Relaxed structures from a DFT study of C at the coincidence interface of Cu(111) with Al-terminated wurtzite AlN(0001)

They can include metastable forms and reference structures, such as a clean host or a free molecule. Learned potentials proposed many of the starting structures, and made any amorphous part.

A slab (Al36CCu91N36), relaxed in r2SCAN with the first 31 atoms held:
164
Lattice="8.849 2.1896 0 -6.3207 6.5687 0 0 0 35.53" pbc="T T F"
Al -0.415 1.694 14.159
Al 2.531 2.423 14.184
Al 5.483 3.157 14.184
Al -2.521 3.886 14.184
Al 0.422 4.619 14.184
Al 3.371 5.346 14.184
Al -4.636 6.073 14.159
Al -1.685 6.801 14.184
Al 1.267 7.539 14.159
N 2.531 8.751 14.692
N -2.099 2.185 14.769
N 0.847 2.913 14.765
N 3.795 3.642 14.85
N 1.684 5.836 14.769
N 4.637 6.56 14.765
N -3.369 7.286 14.769
N -0.42 8.023 14.765
N -1.261 5.102 14.871
Cu 2.531 8.751 16.649
Cu 6.308 2.038 16.653
Cu -1.423 2.163 16.673
Cu 3.805 2.225 16.668
Cu 1.149 2.268 16.653
Cu -0.071 4.347 16.747
Cu 2.562 4.343 16.668
Cu -2.511 4.448 16.747
Cu 5.018 4.36 16.668
Cu 1.365 6.431 16.673
Cu -1.203 6.511 16.747
Cu 3.928 6.621 16.653
Cu -3.726 6.712 16.673
Al 0.844 2.911 6.502
Al 3.795 3.642 6.5
Al -1.262 5.102 6.5
Al 4.637 6.563 6.503
Al -0.417 8.021 6.502
Al 2.531 8.751 6.511
Al 6.746 4.372 6.876
Al 1.688 5.833 6.877
Al -3.37 7.29 6.875
N -0.398 1.69 7.236
N 2.526 2.446 7.228
N 5.466 3.141 7.228
N -2.531 3.906 7.229
N 0.409 4.6 7.229
N 3.394 5.339 7.229
N -4.648 6.059 7.236
N -1.662 6.799 7.228
N 1.26 7.555 7.236
Al -0.396 1.69 9.165
Al 2.526 2.448 9.155
Al 5.464 3.139 9.156
Al -2.532 3.908 9.156
Al 0.407 4.598 9.156
Al 3.396 5.338 9.156
Al -4.649 6.058 9.165
Al -1.66 6.799 9.155
Al 1.26 7.557 9.165
N 6.742 4.373 9.715
N 1.688 5.828 9.715
N -3.366 7.293 9.715
N 0.849 2.914 9.765
N 3.795 3.642 9.761
N -1.262 5.102 9.761
N 4.638 6.558 9.765
N -0.422 8.023 9.765
N 2.531 8.751 9.763
Al 0.849 2.914 11.678
Al 3.795 3.642 11.669
Al 6.743 4.375 11.658
Al -1.261 5.102 11.669
Al 1.686 5.829 11.658
Al 4.638 6.558 11.679
Al -3.365 7.291 11.658
Al -0.422 8.023 11.678
Al 2.531 8.751 11.677
N -0.423 1.702 12.238
N -4.625 6.076 12.237
N 1.264 7.528 12.237
N 2.539 2.424 12.262
N 5.478 3.163 12.262
N -2.521 3.887 12.264
N 0.421 4.618 12.264
N 3.369 5.339 12.262
N -1.684 6.8 12.264
Cu -0.021 1.45 18.685
Cu 5.039 1.443 18.732
Cu 2.5 1.488 18.715
Cu 3.795 3.641 18.738
Cu 6.307 3.592 18.713
Cu 1.27 3.662 18.733
Cu -5.043 5.85 18.685
Cu 2.58 5.839 18.712
Cu 5.075 5.819 18.731
Cu 1.279 7.998 18.683
Cu -1.273 3.617 18.765
Cu 0.03 5.831 18.765
Cu -2.541 5.852 18.768
Cu 1.26 0.714 20.78
Cu -2.531 2.893 20.803
Cu 0.005 2.898 20.797
Cu 2.529 2.907 20.806
Cu 5.053 2.901 20.805
Cu 7.586 2.897 20.782
Cu -3.796 5.093 20.801
Cu -1.261 5.094 20.808
Cu 1.278 5.098 20.808
Cu 3.797 5.095 20.801
Cu -2.534 7.294 20.811
Cu 0.003 7.288 20.796
Cu 2.533 7.287 20.778
Cu 2.525 8.737 22.849
Cu -1.269 2.163 22.853
Cu 1.262 2.166 22.858
Cu 3.79 2.171 22.881
Cu 6.314 2.167 22.861
Cu -2.533 4.364 22.858
Cu 0.006 4.357 22.859
Cu 2.535 4.356 22.87
Cu 5.053 4.361 22.866
Cu -1.265 6.549 22.863
Cu -3.799 6.556 22.86
Cu 1.265 6.552 22.857
Cu 3.787 6.551 22.858
Cu -0.006 1.436 24.919
Cu 2.519 1.444 24.939
Cu 5.049 1.433 24.939
Cu -1.268 3.626 24.892
Cu 1.268 3.628 24.931
Cu 3.796 3.629 24.945
Cu 6.313 3.621 24.931
Cu -5.061 5.821 24.922
Cu -2.538 5.824 24.929
Cu -0.003 5.817 24.922
Cu 2.526 5.816 24.926
Cu 5.05 5.822 24.925
Cu 1.257 8.008 24.921
Cu 1.252 0.713 26.99
Cu -2.553 2.879 26.976
Cu 0.014 2.885 26.975
Cu 2.528 2.901 27.002
Cu 5.054 2.887 27.001
Cu 7.581 2.863 26.992
Cu -3.824 5.099 26.995
Cu -1.275 5.106 26.975
Cu 1.281 5.099 26.994
Cu 3.794 5.086 26.992
Cu -2.543 7.277 27
Cu -0.011 7.265 26.988
Cu 2.522 7.273 26.97
C -1.272 3.624 28.294
Cu 3.787 2.165 29.046
Cu 3.752 6.546 29.05
Cu 1.28 6.57 29.047
Cu 2.538 8.698 29.047
Cu 6.303 2.111 29.057
Cu 1.288 2.17 29.061
Cu 5.042 4.325 29.06
Cu 2.573 4.368 29.06
Cu -3.836 6.582 29.058
Cu -1.29 6.568 29.059
Cu -1.263 1.976 29.178
Cu -2.697 4.445 29.184
Cu 0.15 4.451 29.184

A slab (Al36CCu91N36), relaxed in r2SCAN with the first 31 atoms held:
164
Lattice="8.849 2.1896 0 -6.3207 6.5687 0 0 0 35.53" pbc="T T F"
Al -0.415 1.694 14.159
Al 2.531 2.423 14.184
Al 5.483 3.157 14.184
Al -2.521 3.886 14.184
Al 0.422 4.619 14.184
Al 3.371 5.346 14.184
Al -4.636 6.073 14.159
Al -1.685 6.801 14.184
Al 1.267 7.539 14.159
N 2.531 8.751 14.692
N -2.099 2.185 14.769
N 0.847 2.913 14.765
N 3.795 3.642 14.85
N 1.684 5.836 14.769
N 4.637 6.56 14.765
N -3.369 7.286 14.769
N -0.42 8.023 14.765
N -1.261 5.102 14.871
Cu 2.531 8.751 16.649
Cu 6.308 2.038 16.653
Cu -1.423 2.163 16.673
Cu 3.805 2.225 16.668
Cu 1.149 2.268 16.653
Cu -0.071 4.347 16.747
Cu 2.562 4.343 16.668
Cu -2.511 4.448 16.747
Cu 5.018 4.36 16.668
Cu 1.365 6.431 16.673
Cu -1.203 6.511 16.747
Cu 3.928 6.621 16.653
Cu -3.726 6.712 16.673
Al 0.844 2.911 6.504
Al 3.795 3.642 6.502
Al -1.262 5.102 6.501
Al 4.638 6.563 6.504
Al -0.417 8.021 6.504
Al 2.531 8.751 6.512
Al 6.746 4.372 6.877
Al 1.688 5.833 6.877
Al -3.369 7.29 6.876
N -0.398 1.691 7.237
N 2.526 2.446 7.229
N 5.466 3.141 7.23
N -2.53 3.906 7.23
N 0.409 4.601 7.229
N 3.394 5.339 7.229
N -4.647 6.059 7.236
N -1.662 6.799 7.23
N 1.261 7.555 7.236
Al -0.396 1.69 9.166
Al 2.526 2.448 9.156
Al 5.464 3.14 9.157
Al -2.532 3.908 9.156
Al 0.408 4.598 9.156
Al 3.396 5.338 9.156
Al -4.649 6.058 9.165
Al -1.66 6.799 9.156
Al 1.26 7.557 9.165
N 6.742 4.373 9.716
N 1.688 5.829 9.715
N -3.366 7.293 9.716
N 0.849 2.915 9.765
N 3.795 3.642 9.761
N -1.261 5.102 9.762
N 4.638 6.558 9.766
N -0.422 8.023 9.766
N 2.531 8.751 9.763
Al 0.849 2.914 11.678
Al 3.795 3.642 11.669
Al 6.743 4.375 11.658
Al -1.261 5.102 11.669
Al 1.686 5.829 11.658
Al 4.638 6.558 11.678
Al -3.365 7.291 11.658
Al -0.422 8.023 11.678
Al 2.531 8.751 11.676
N -0.423 1.702 12.237
N -4.625 6.076 12.237
N 1.264 7.528 12.237
N 2.539 2.424 12.262
N 5.478 3.163 12.262
N -2.521 3.887 12.264
N 0.421 4.618 12.264
N 3.369 5.339 12.262
N -1.684 6.801 12.264
Cu 5.043 1.444 18.735
Cu -0.019 1.454 18.684
Cu 2.501 1.49 18.712
Cu 3.8 3.642 18.739
Cu 6.311 3.597 18.712
Cu 1.273 3.664 18.729
Cu -5.042 5.85 18.686
Cu 2.583 5.838 18.711
Cu 5.079 5.818 18.726
Cu 1.279 8.001 18.688
Cu -1.272 3.622 18.767
Cu 0.031 5.835 18.769
Cu -2.541 5.854 18.764
Cu 1.265 0.713 20.779
Cu -2.526 2.898 20.803
Cu 0.009 2.909 20.795
Cu 2.538 2.911 20.799
Cu 5.07 2.906 20.805
Cu 7.595 2.904 20.78
Cu -3.792 5.091 20.797
Cu -1.264 5.105 20.812
Cu 1.281 5.099 20.804
Cu 3.806 5.097 20.8
Cu -2.532 7.296 20.805
Cu 0.007 7.292 20.813
Cu 2.534 7.281 20.784
Cu -1.27 2.175 22.847
Cu 1.273 2.173 22.829
Cu -3.784 6.542 22.849
Cu 2.53 8.724 22.843
Cu 3.819 2.184 22.862
Cu 6.339 2.176 22.875
Cu -2.525 4.362 22.871
Cu -0.007 4.378 22.859
Cu 2.546 4.375 22.857
Cu 5.062 4.366 22.875
Cu 1.265 6.546 22.875
Cu -1.265 6.565 22.881
Cu 3.798 6.554 22.865
Cu -0.067 1.405 24.874
Cu 2.608 1.398 24.882
Cu -1.277 3.642 24.946
Cu 6.306 3.635 24.949
Cu 1.276 3.723 24.884
Cu -5.045 5.805 24.943
Cu -2.508 5.808 24.946
Cu 2.542 5.848 24.948
Cu 5.062 5.827 24.95
Cu 5.08 1.447 24.956
Cu 3.815 3.651 24.955
Cu 0.001 5.84 24.954
Cu 1.263 8.005 24.951
C 1.269 2.174 25.996
Cu -2.539 2.904 27.026
Cu 5.082 2.906 27.034
Cu 7.576 2.895 27.04
Cu -3.777 5.082 27.024
Cu -1.266 5.112 27.031
Cu 1.267 5.118 27.041
Cu 3.803 5.109 27.028
Cu -2.503 7.278 27.041
Cu 0.008 7.287 27.027
Cu 2.526 7.271 27.032
Cu 1.27 0.634 27.12
Cu -0.063 2.948 27.121
Cu 2.603 2.946 27.122
Cu -1.276 2.164 29.118
Cu 3.811 2.167 29.121
Cu 6.325 2.172 29.088
Cu -2.513 4.356 29.069
Cu 0.009 4.379 29.12
Cu 2.535 4.39 29.117
Cu 5.052 4.365 29.072
Cu -3.763 6.544 29.115
Cu -1.249 6.555 29.087
Cu 1.269 6.562 29.086
Cu 3.805 6.568 29.069
Cu 2.522 8.741 29.12
Cu 1.271 2.176 29.168
